Relaxed structures from a DFT study of the aqueous cleavage of the Si-N bond of Si(NH2)3-NHBH2 (a cluster model of SiBN) by water; 3 further explicit waters

They can include metastable forms and fragments. Learned potentials proposed many of the starting structures.

The reactants' complex (1 B, 17 H, 4 N, 4 O and 1 Si atoms, singlet), relaxed in B3LYP-D4 in a continuum of water:
27
pbc="F F F"
B -0.121 -3.006 -2.338
N 0.454 -2.105 -1.431
Si -0.304 -0.833 -0.502
N 0.541 -0.856 1.001
N -2.009 -1.039 -0.371
N -0.1 0.765 -1.14
O 3.016 0.467 0.632
O -2.818 0.883 1.651
O -0.677 2.612 0.885
O 1.982 2.806 1.834
H 0.58 -3.795 -2.93
H -1.315 -2.994 -2.525
H 1.47 -2.165 -1.33
H 0.738 -1.77 1.409
H 2.193 -0.074 0.768
H -2.338 -1.949 -0.045
H -2.574 -0.766 -1.177
H -0.489 1.998 0.119
H 0.857 1.023 -1.385
H 3.698 0.024 1.159
H 1.048 2.776 1.531
H -2.14 1.572 1.49
H -2.599 0.194 0.979
H -0.978 3.44 0.481
H -0.704 1.016 -1.925
H 2.393 2.012 1.427
H 0.195 -0.235 1.733

The products' complex (1 B, 17 H, 4 N, 4 O and 1 Si atoms, singlet), relaxed in B3LYP-D4 in a continuum of water:
27
pbc="F F F"
B -3.1 -1.401 -0.188
N -2.725 -0.07 -0.26
Si 1.054 -0.381 -0.189
N 0.413 -1.459 1.398
N 1.798 0.497 -1.813
N 2.657 -0.504 0.443
O 0.03 0.816 0.126
O 0.53 -1.597 -1.238
O -0.615 1.519 2.55
O -0.657 2.792 -1.421
H -2.26 -2.247 0.033
H -4.258 -1.721 -0.345
H -3.394 0.675 -0.439
H 0.884 -2.361 1.52
H 0.539 -0.933 2.268
H 2.478 -0.077 -2.321
H 2.258 1.387 -1.596
H 0.096 3.399 -1.448
H 3.444 0.007 0.053
H -1.758 0.262 -0.131
H -0.354 2.028 -0.829
H -0.34 1.25 1.613
H -0.136 -2.212 -0.901
H 0.101 2.089 2.865
H 2.859 -0.817 1.388
H 1.045 0.715 -2.47
H -0.59 -1.656 1.332

An intermediate (1 B, 17 H, 4 N, 4 O and 1 Si atoms, singlet), relaxed in B3LYP-D4 in a continuum of water:
27
pbc="F F F"
B 0.223 2.58 -1.694
N 0.825 1.484 -1.093
Si 0.191 -0.139 -0.526
N -0.579 -1.942 0.106
N 0.496 0.181 1.175
N 1.358 -1.064 -1.447
O -1.378 0.091 -1.105
O -3.51 -0.101 0.697
O -1.776 1.097 2.542
O 3.645 -1.308 0.219
H 0.861 3.573 -1.976
H -0.967 2.574 -1.955
H 1.825 1.6 -0.919
H -1.328 -1.806 0.79
H -0.991 -2.465 -0.671
H -0.961 0.778 2.058
H 1.153 0.935 1.368
H 1.183 -2.043 -1.667
H 1.749 -0.603 -2.268
H -1.497 0.956 -1.533
H 3.383 -0.935 1.074
H -1.713 0.702 3.424
H -2.841 -0.078 -0.022
H -3.021 0.307 1.446
H 2.834 -1.21 -0.35
H 0.72 -0.606 1.784
H 0.114 -2.557 0.543

An intermediate (1 B, 17 H, 4 N, 4 O and 1 Si atoms, singlet), relaxed in B3LYP-D4 in a continuum of water:
27
pbc="F F F"
B -2.557 -1.508 -0.762
N -1.881 -0.322 -1.002
Si -0.194 0.317 -0.514
N -0.829 0.387 1.384
N 0.32 0.239 -2.457
N 1.472 0.926 -0.066
O -0.704 1.984 -0.733
O 0.414 -1.318 -0.262
O 1.731 -1.824 2.088
O 2.046 0.957 2.546
H -2.045 -2.402 -0.114
H -3.68 -1.687 -1.19
H -2.416 0.345 -1.56
H -0.915 -0.547 1.792
H -0.198 0.915 1.992
H -0.489 0.215 -3.083
H 0.872 -0.599 -2.657
H 2.93 1.333 2.665
H 1.662 1.856 -0.442
H -1.659 2.125 -0.742
H 1.861 1 1.532
H 1.259 -1.675 1.229
H -0.276 -1.992 -0.341
H 1.928 -0.912 2.391
H 2.215 0.316 -0.411
H 0.886 1.045 -2.735
H -1.75 0.826 1.451

An intermediate (1 B, 17 H, 4 N, 4 O and 1 Si atoms, singlet), relaxed in B3LYP-D4 in a continuum of water:
27
pbc="F F F"
B 1.712 0.119 -2.064
N 0.702 -0.742 -1.639
Si -0.077 -0.841 -0.042
N -1.871 -0.572 -0.948
N -0.626 -2.393 0.455
N 1.687 -1.237 0.823
O 1.623 1.798 2.12
O -0.234 0.546 0.761
O -0.661 2.689 -0.74
O -2.456 0.982 2.111
H 2.086 0.104 -3.217
H 2.224 0.885 -1.276
H 0.304 -1.352 -2.354
H -2.12 -1.276 -1.649
H -2.633 -0.546 -0.265
H -0.088 -3.022 1.042
H -1.575 -2.728 0.32
H 2.144 -2.08 0.463
H 1.598 -1.349 1.837
H 1.741 2.641 1.659
H 0.918 1.311 1.589
H 0.072 2.711 -1.372
H -1.879 0.336 -1.421
H -0.486 1.872 -0.183
H 2.339 -0.461 0.677
H -2.834 1.784 1.723
H -1.611 0.819 1.589
